Relaxed structures: amorphous Zn71Ga15W14 oxide

A learned potential made each cell by melting and quenching, and DFT then relaxed it at 0 K.

A cell of the glass, with its volume free (Ga6O57W6Zn30), relaxed in r2SCAN+rVV10:
99
Lattice="10.6661 0 0 0 10.6661 0 0 0 10.6661" pbc="T T T"
O 3.542 2.241 0.032
O 4.958 4.733 0.328
Zn 10.43 1.66 0.373
Zn 3.941 6.42 0.435
O 10.282 5.875 0.466
O 8.118 7.035 0.482
O 2.21 5.585 0.828
Zn 6.51 8.071 0.905
Zn 7.275 2.269 1.437
W 8.365 5.382 1.409
O 10.401 8.609 1.359
Zn 3.822 9.394 1.595
Zn 0.855 10.119 1.587
O 4.703 7.671 1.69
O 7.785 0.434 1.754
O 0.06 1.163 2.237
O 8.631 3.589 2.198
O 6.75 5.571 2.234
O 4.68 0.19 2.376
Zn 4.045 1.913 2.515
O 5.777 2.851 2.608
Zn 2.708 4.85 2.592
Zn 9.17 8.117 2.705
O 7.182 8.484 2.694
O 2.595 3.004 2.884
O 9.356 6.115 2.893
O 2.216 9.635 2.892
Zn 6.383 10.319 2.926
Zn 9.212 0.369 3.121
Zn 5.638 7.173 3.357
Ga 5.892 4.382 3.538
Zn 1.058 2.164 3.611
O 4.42 5.477 3.796
Ga 8.596 3.247 4.029
O 1.863 5.949 3.996
Zn 0.019 5.561 4.156
O 9.449 9.427 4.185
O 8.281 1.505 4.427
O 10.388 3.489 4.498
O 3.636 8.07 4.742
W 2.531 9.598 4.712
O 7.29 4.346 4.801
Zn 7.793 8.677 4.812
O 1.366 0.744 4.939
O 6.32 9.99 4.941
O 6.621 7.192 5.059
W 3.133 5.895 5.469
O 3.748 10.65 5.494
Ga 7.115 0.81 5.699
O 1.236 8.915 5.696
O 3.113 4.168 5.864
Zn 5.265 8.449 5.943
O 9.849 5.59 5.951
Zn 7.961 6.209 6.025
Zn 10.038 9.645 6.049
O 5.906 2.133 6.075
Ga 10.19 3.841 6.415
O 4.551 6.369 6.505
O 1.875 6.521 6.646
Ga 1.359 1.242 6.712
Zn 6.717 3.685 6.727
O 9.08 7.97 6.71
Zn 4.428 1.252 6.818
O 8.155 0.025 6.988
O 0.92 2.991 7.123
O 8.697 3.095 7.262
Zn 10.596 6.842 7.367
O 0.093 0.156 7.49
Zn 2.721 3.604 7.722
O 7.147 5.333 7.671
O 6.123 8.383 7.756
O 3.521 8.948 7.751
O 2.819 1.493 7.861
Zn 7.956 8.964 7.969
Zn 9.113 1.313 8.073
Zn 5.644 6.384 8.173
O 5.28 0.322 8.337
O 4.737 3.586 8.321
Zn 2.617 7.269 8.413
O 10.405 5.146 8.658
Zn 8.56 4.435 8.765
O 2.363 5.123 8.941
W 4.854 9.384 8.957
O 0.714 7.711 9.12
Zn 0.319 9.71 9.06
O 4.406 7.198 9.412
O 9.098 9.129 9.543
Zn 2.687 0.787 9.705
O 8.932 1.409 9.943
W 4.913 3.218 10.081
W 0.963 4.976 10.147
O 6.339 9.362 10.202
O 3.645 9.772 10.336
O 1.047 0.191 10.433
O 6.379 2.275 10.357
Ga 9.907 7.71 10.509
O 0.757 3.297 10.557
O 8.056 4.427 10.571
Zn 7.987 10.497 10.559

A cell of the glass, with its volume free (Ga6O57W6Zn30), relaxed in r2SCAN+rVV10:
99
Lattice="10.9395 0 0 0 10.9395 0 0 0 10.9395" pbc="T T T"
Ga 0.088 3.965 0.061
O 5.015 3.084 0.167
Zn 8.828 5.573 0.242
O 3.183 5.833 0.182
O 10.895 5.821 0.44
O 1.728 3.246 0.526
O 2.669 0.108 0.592
O 0.41 9.186 0.743
O 9.469 3.728 1.084
Zn 4.217 7.202 1.097
Zn 8.287 2.107 1.16
Zn 10.635 0.037 1.347
O 5.702 0.692 1.431
O 7.152 9.025 1.698
Zn 4.082 10.637 1.78
Ga 5.315 2.53 1.904
Zn 1.631 8.816 2.147
O 8.976 0.628 2.25
O 8.841 6.198 2.172
O 3.557 8.639 2.295
O 7.022 3.107 2.357
Zn 10.927 5.686 2.399
O 5.347 6.102 2.413
Zn 1.947 2.954 2.463
Zn 8.443 4.412 2.726
O 0.71 1.205 2.804
O 3.857 2.944 2.895
Zn 7.261 10.728 2.885
Zn 8.23 7.711 3.045
O 0.713 7.307 3.242
O 0.892 4.341 3.376
Zn 9.915 1.85 3.577
O 0.818 9.774 3.785
O 3.393 10.937 3.812
W 5.698 5.844 4.129
O 8.235 9.221 4.106
O 6.436 0.915 4.185
O 9.019 3.424 4.245
Zn 3.974 8.615 4.194
W 1.753 0.489 4.342
Zn 7.208 2.601 4.461
Zn 9.904 9.938 4.508
O 7.205 6.703 4.56
O 1.972 2.269 4.666
O 5.867 4.14 4.669
Zn 4.025 2.932 4.804
O 5.567 9.295 4.815
W 0.892 7.706 5.029
O 4.412 6.622 5.076
O 9.818 0.747 5.202
Ga 1.34 4.17 5.173
Ga 5.487 0.071 5.548
O 2.491 8.418 5.52
O 0.938 6.082 5.699
Zn 7.17 8.681 5.734
O 10.439 8.451 5.824
O 3.056 4.257 5.866
O 1.602 0.059 6.058
O 4.751 1.771 6.13
Zn 9.374 3.676 6.183
O 0.259 3.513 6.485
Ga 8.622 0.82 6.599
O 7.801 2.505 6.565
O 7.207 10.545 6.665
O 8.543 5.319 6.834
Zn 3.877 5.569 6.852
O 4.427 10.298 7.157
Zn 6.047 2.724 7.368
Zn 2.992 9.063 7.378
O 5.765 4.816 7.533
O 6.981 7.554 7.479
Zn 3.651 1.156 7.72
Zn 0.715 0.3 7.822
W 7.257 5.836 7.896
O 3.521 7.105 7.946
O 9.8 0.771 8.011
Zn 1.201 3.486 8.136
Zn 6.035 10.539 8.24
O 2.041 1.732 8.546
O 1.603 9.701 8.502
O 5.42 1.437 8.669
O 2.536 4.754 8.967
O 0.854 7.024 9.167
O 10.509 3.455 9.317
Ga 9.625 1.78 9.545
W 2.552 6.622 9.465
O 7.79 5.504 9.565
O 6.747 9.914 9.883
O 7.95 1.807 10.251
Zn 1.936 9.763 10.336
O 3.062 8.124 10.414
Zn 1.829 1.492 10.505
Zn 6.03 1.535 10.452
O 8.763 7.821 10.549
O 10.866 1.015 10.671
Zn 3.452 3.966 10.694
Zn 10.74 7.684 10.68
O 5.868 7.328 10.798
W 7.147 8.533 10.918

A cell of the glass, with its volume free (Ga6O57W6Zn30), relaxed in r2SCAN+rVV10:
99
Lattice="10.679 0 0 0 10.679 0 0 0 10.679" pbc="T T T"
O 2.442 2.625 0.271
O 8.603 9.645 0.378
Zn 9.159 4.954 0.468
O 10.397 1.093 0.569
O 3.288 0.328 0.843
O 2.72 8.078 0.778
Zn 4.162 9.281 0.935
Zn 1.368 0.236 1.028
O 5.17 2.244 0.987
Zn 2.171 4.696 0.952
Zn 7.282 2.342 1.213
O 9.062 6.722 1.221
Zn 6.905 9.844 1.25
O 0.542 9.191 1.452
O 8.269 3.85 1.714
O 5.852 6.519 1.669
W 3.613 1.895 1.949
Zn 9.518 10.596 1.938
O 7.621 0.661 2.238
O 1.55 6.183 2.176
W 1.587 7.968 2.37
O 5.478 9.063 2.396
O 3.188 3.627 2.515
O 1.962 1.22 2.836
Zn 9.428 6.787 3.046
O 10.48 2.883 3.236
W 5.911 7.386 3.229
O 4.642 1.085 3.281
Ga 8.81 3.826 3.449
O 2.886 8.659 3.419
O 7.613 7.477 3.638
O 10.383 0.09 3.701
O 0.184 7.983 3.685
Zn 6.714 0.98 3.837
O 7.438 2.872 4.156
Zn 2.569 4.34 4.168
O 5.113 6.031 4.184
Zn 4.164 10.048 4.24
W 0.55 1.672 4.309
O 9.355 5.336 4.284
O 5.282 8.483 4.845
O 2.015 2.618 5.043
O 2.279 5.877 5.08
Ga 10.357 9.226 5.052
Zn 3.691 7.179 5.288
O 8.527 9.43 5.311
O 10.151 1.973 5.73
O 6.657 0.897 5.799
Ga 6.744 2.759 5.831
O 3.748 0.328 5.898
O 5.064 3.483 5.867
Zn 5.739 5.297 5.932
Zn 7.011 8.322 5.928
O 0.962 10.437 5.919
Zn 9.18 6.166 6.016
O 10.422 7.755 6.345
O 2.647 8.464 6.29
Zn 3.466 2.399 6.36
Zn 1.157 6.395 6.473
O 7.282 6.41 6.518
Zn 8.135 10.676 6.728
O 4.378 6.236 6.984
Zn 5.338 0.354 7.193
W 2.529 10.019 7.164
O 7.702 3.301 7.258
O 10.344 5.13 7.292
Zn 0.223 1.215 7.429
O 6.57 9.452 7.529
O 2.19 1.263 7.739
O 3.093 3.889 7.944
Ga 9.322 3.768 8.021
Zn 10.264 8.81 8.01
O 9.477 10.579 8.056
O 4.001 9.851 8.265
Zn 7.356 6.041 8.427
O 2.024 6.417 8.402
O 4.984 1.883 8.479
W 3.711 5.466 8.52
O 1.441 9.402 8.583
O 10.252 2.424 8.8
Zn 6.581 3.235 8.916
O 5.617 4.976 8.952
Ga 5.711 8.683 8.959
Zn 0.229 5.816 9.138
Zn 3.12 2.22 9.193
O 4.389 7.434 9.333
O 9.942 7.457 9.279
O 8.385 4.7 9.368
Zn 2.476 8.053 9.546
O 7.037 7.467 9.728
Zn 9.057 0.725 9.788
O 7.405 1.784 10.016
Zn 5.569 1.001 10.082
O 3.528 5.27 10.378
O 5.633 9.826 10.45
Zn 0.432 2.733 10.545
Zn 5.427 6.219 10.584
Ga 8.72 7.885 10.554
O 0.412 4.655 10.671

A cell of the glass, with its volume free (Ga6O56W6Zn29), relaxed in r2SCAN+rVV10:
97
Lattice="10.6108 0 0 0 10.6108 0 0 0 10.6108" pbc="T T T"
O 8.582 4.191 0.05
Zn 4.068 3.996 0.235
O 9.36 7.15 0.221
O 3.919 6.012 0.308
Zn 4.622 10.502 0.268
Zn 9.525 2.513 0.551
Ga 7.001 3.41 0.733
O 6.82 6.779 0.664
Zn 2.019 1.631 0.764
Zn 7.81 0.407 1.127
Zn 2.65 9.006 1.059
Zn 0.075 10.106 1.256
O 6.008 0.351 1.441
O 2.591 3.512 1.412
Zn 8.806 5.776 1.414
W 5.192 6.744 1.407
O 4.636 8.416 1.367
O 3.159 0.348 1.532
O 5.558 4.32 1.46
O 0.212 1.503 1.604
O 0.024 4.809 1.575
O 7.947 2.323 1.921
O 8.941 9.708 2.019
W 1.522 4.591 2.442
O 1.32 9.085 2.36
O 2.175 6.193 2.849
O 8.063 5.149 3.023
O 5.171 6.372 3.158
Zn 5.615 10.607 3.221
Zn 5.238 4.432 3.385
O 9.685 7.474 3.42
Zn 2.658 10.282 3.482
Zn 10.593 1.626 3.602
Zn 8.165 3.233 3.58
Zn 1.043 7.61 3.633
W 8.862 9.044 3.761
O 7.087 9.089 3.831
O 1.099 3.734 3.94
O 4.3 9.577 4.029
O 4.102 3.276 4.427
O 9.737 10.505 4.424
O 1.632 0.998 4.469
O 6.137 1.321 4.683
O 6.63 3.954 4.752
Ga 7.657 5.642 4.754
O 9.431 2.605 4.882
Zn 5.368 8.254 4.86
O 1.557 8.82 5.126
Zn 2.447 2.533 5.219
O 6.6 6.873 5.526
O 3.772 7.103 5.566
W 5.428 2.612 5.668
O 0.981 6.445 5.698
O 8.98 8.416 5.773
Zn 0.664 10.417 5.768
Zn 10.471 4.058 5.942
O 9.107 5.438 5.862
W 2.32 7.613 6.421
Zn 8.619 1.964 6.526
O 4.083 1.796 6.622
Ga 9.956 6.959 6.568
O 5.966 9.29 6.572
O 1.607 3.458 6.708
O 4.883 4.474 6.777
Zn 5.611 6.312 7.04
Ga 7.739 9.157 6.966
O 6.665 2.616 7.132
O 3.041 9.174 7.277
O 8.134 0.33 7.412
Zn 3.011 4.531 7.448
O 0.461 0.38 7.546
O 0.549 8.156 7.699
O 9.661 3.13 7.76
O 2.646 6.386 7.844
Ga 4.795 9.288 7.988
Zn 0.765 2.265 8.088
Ga 5.809 3.891 8.397
O 9.889 6.151 8.36
O 6.941 5.362 8.503
Zn 3.789 1.692 8.593
O 5.21 7.551 8.613
O 8.36 8.452 8.601
Zn 8.763 4.562 8.687
Zn 1.792 10.083 8.74
Zn 9.544 10.498 8.759
Zn 6.992 1.138 8.868
O 5.146 0.254 8.97
O 3.954 3.636 9.012
Zn 7.098 7.183 9.336
O 2.031 1.489 9.42
Zn 3.317 7.216 9.462
W 10.485 7.565 9.505
O 6.263 2.712 9.814
O 3.17 9.16 9.85
O 0.141 9.449 9.986
O 8.656 1.01 10.099
O 1.363 6.971 10.219

A cell of the glass, with its volume free (Ga8O57W5Zn30), relaxed in r2SCAN+rVV10:
100
Lattice="10.7352 0 0 0 10.7352 0 0 0 10.7352" pbc="T T T"
O 7.417 6.078 0.145
Ga 1.857 6.498 0.124
Zn 2.929 9.673 0.13
Zn 8.712 2.58 0.264
O 3.516 5.764 0.416
O 10.11 1.327 0.778
O 5.348 7.833 0.95
Zn 0.246 4.576 1.13
Zn 9.609 10.197 1.1
O 8.342 8.189 1.273
Ga 2.81 1.809 1.362
W 6.223 1.336 1.512
W 6.73 8.948 1.519
O 2.433 0.022 1.608
O 4.589 2.181 1.596
O 9.267 3.887 1.636
O 0.831 6.36 1.654
O 1.422 3.016 1.844
O 5.269 10.407 1.845
O 7.653 10.711 1.787
Zn 7.929 5.397 1.895
Zn 4.478 6.365 2.068
Zn 10.372 7.691 2.377
Zn 10.308 2.32 2.53
O 7.039 2.4 2.673
O 10.435 9.521 2.658
O 6 5.295 2.799
Zn 3.623 9.842 2.818
O 9.003 6.425 3.186
O 3.676 7.89 3.199
O 6.59 8.454 3.256
Zn 2.127 3.738 3.547
O 3.401 5.141 3.604
O 2.382 1.782 3.976
Ga 2.544 6.707 4.069
O 9.678 1.527 4.179
O 0.325 4.173 4.239
Zn 10.04 10.278 4.342
Zn 7.77 1.855 4.407
O 4.754 2.819 4.401
W 5.584 4.343 4.367
O 0.785 7.116 4.408
Ga 10.216 5.774 4.469
Zn 7.938 7.622 4.451
O 3.795 10.211 4.764
O 7.293 3.853 4.867
Zn 4.696 8.371 4.954
O 6.725 0.539 5.213
O 1.206 10.052 5.172
W 2.443 0.678 5.363
Zn 10.501 2.798 5.472
O 8.895 9.16 5.479
O 5.08 5.271 5.798
O 9.032 6.34 5.783
O 3.079 7.291 5.838
O 6.374 8.112 5.79
Zn 1.369 8.286 5.975
Ga 7.275 9.791 6.162
O 1.068 1.609 6.284
Zn 8.055 4.801 6.412
Zn 5.473 1.127 6.583
O 3.532 1.06 6.854
O 9.542 3.658 6.917
Zn 2.984 5.771 6.958
Zn 9.446 7.744 7.058
O 0.987 5.234 7.189
O 6.251 2.666 7.409
Zn 6.426 7.192 7.49
O 0.44 8.324 7.584
O 6.226 10.291 7.64
O 8.913 0.622 7.84
Zn 0.005 1.045 7.785
O 6.867 5.342 7.771
Ga 5.366 4.188 7.913
Zn 8.03 2.295 7.979
O 3.537 4.35 7.98
O 8.002 8.169 8.231
W 10.629 4.528 8.408
Zn 3.072 1.035 8.74
O 0.5 2.793 8.741
O 5.001 7.588 8.738
O 9.637 5.98 8.875
Ga 5.429 9.358 9.047
Zn 8.203 10.025 9.021
O 1.238 0.132 9.059
Ga 0.612 9.113 9.199
O 8.85 3.497 9.328
Zn 7.416 4.679 9.634
O 4.086 10.419 9.618
O 5.443 4.393 9.811
Zn 3.44 4.082 9.997
O 1.049 4.968 10.009
Zn 8.586 7.411 10.001
O 9.757 9.198 10.104
Zn 5.351 6.38 10.231
O 1.875 8.21 10.234
Zn 0.782 1.716 10.312
O 2.727 2.261 10.258
O 6.783 9.565 10.318
O 6.892 1.831 10.666

A cell of the glass, with its volume free (Ga6O57W6Zn30), relaxed in r2SCAN+rVV10:
99
Lattice="10.7358 0 0 0 10.7358 0 0 0 10.7358" pbc="T T T"
O 5.207 4.874 0.036
O 2.096 0.85 0.119
O 5.073 1.867 0.079
O 5.982 8.447 0.316
Zn 5.444 10.442 0.424
O 2.209 4.923 0.525
Zn 10.708 8.042 0.508
O 9.7 1.235 0.699
O 8.057 6.13 0.687
O 7.267 2.967 0.791
W 5.458 3.425 1.052
O 1.995 8.419 1.144
Ga 8.417 10.705 1.356
Zn 2.032 6.506 1.457
Zn 7.408 7.777 1.478
O 9.219 9.014 1.526
Zn 3.037 1.276 1.757
Zn 8.112 4.531 1.771
O 3.945 2.975 2.111
O 4.165 10.45 2.128
Zn 10.395 2.234 2.227
O 3.979 6.514 2.307
O 0.262 6.904 2.252
O 7.22 0.576 2.647
O 6.17 4.122 2.614
Zn 2.734 9.284 2.726
O 9.585 3.809 2.85
O 1.505 1.962 2.876
Zn 10.497 8.592 3.097
O 6.666 8.443 3.157
Zn 5.747 10.139 3.222
Zn 10.124 5.675 3.33
Zn 2.73 3.3 3.597
O 8.112 5.894 3.663
O 9.811 0.837 3.793
O 2.264 5.154 3.848
O 1.139 9.757 3.803
W 3.649 6.327 4.022
Zn 7.896 1.383 4.256
Zn 6.829 4.612 4.336
Ga 7.665 7.52 4.348
Ga 0.892 0.968 4.384
O 3.209 8.052 4.411
O 5.16 5.618 4.724
O 9.409 8.157 4.747
Zn 9.725 3.532 4.868
O 2.631 0.616 5.075
Zn 9.49 10.055 5.142
O 5.072 10.577 5.12
O 7.826 3.162 5.238
O 10.486 5.331 5.234
O 3.717 2.972 5.334
O 0.52 2.52 5.499
Zn 2.107 9.395 5.568
O 7.837 0.052 5.723
W 4.17 1.245 5.979
O 6.855 7.62 5.976
Zn 6.407 9.446 6.026
Zn 1.315 4.769 6.155
O 2.998 5.8 6.229
Zn 9.732 6.769 6.27
Zn 4.434 4.47 6.415
O 0.314 10.354 6.357
O 5.744 1.945 6.649
Ga 7.151 3.135 7.016
O 6.125 4.626 7.228
O 0.166 7.885 7.345
O 2.722 8.786 7.282
Zn 0.315 2.221 7.365
Zn 6.452 6.533 7.468
O 3.465 0.897 7.563
Zn 7.638 0.38 7.657
O 8.849 5.846 7.701
Ga 2.988 6.993 7.67
O 0.902 3.986 7.856
O 6.232 9.822 7.938
W 10.702 9.527 8.028
O 8.202 2.118 8.119
Zn 4.412 9.275 8.173
O 8.946 9.569 8.3
O 4.699 7.187 8.392
O 0.21 0.798 8.574
O 2.079 6.057 8.92
O 3.229 3.325 9.16
O 7.246 7.025 9.212
Zn 3.64 1.403 9.512
Zn 7.142 9.032 9.498
W 1.831 4.336 9.58
W 8.765 5.857 9.56
O 0.671 9.258 9.7
O 8.73 4.121 9.773
O 4.076 10.206 9.789
O 10.349 6.546 10.024
Zn 8.092 2.084 10.066
Zn 5.416 6.755 10.233
Ga 0.441 1.361 10.306
O 0.541 3.196 10.286
O 7.395 0.06 10.517
Zn 2.465 9.609 10.506
